Relaxed crystal structures

HfZr3 (P6/mmm), relaxed in r2SCAN:
{"group": "P6/mmm", "cell": {"a": 10.038, "c": 3.132}, "sites": [["Hf", "3f", 0.5, 0, 0], ["Zr", "1a", 0, 0, 0], ["Zr", "2d", "1/3", "2/3", 0.5], ["Zr", "6m", 0.1674, 0.3348, 0.5]]}

HfZr3C2 (R-3m), relaxed in r2SCAN:
{"group": "R-3m", "cell": {"a": 6.622, "c": 16.31}, "sites": [["Hf", "6c", 0, 0, 0.2411], ["Zr", "18h", 0.1588, 0.8412, 0.0846], ["C", "3a", 0, 0, 0], ["C", "9d", 0.5, 0, 0.5]]}
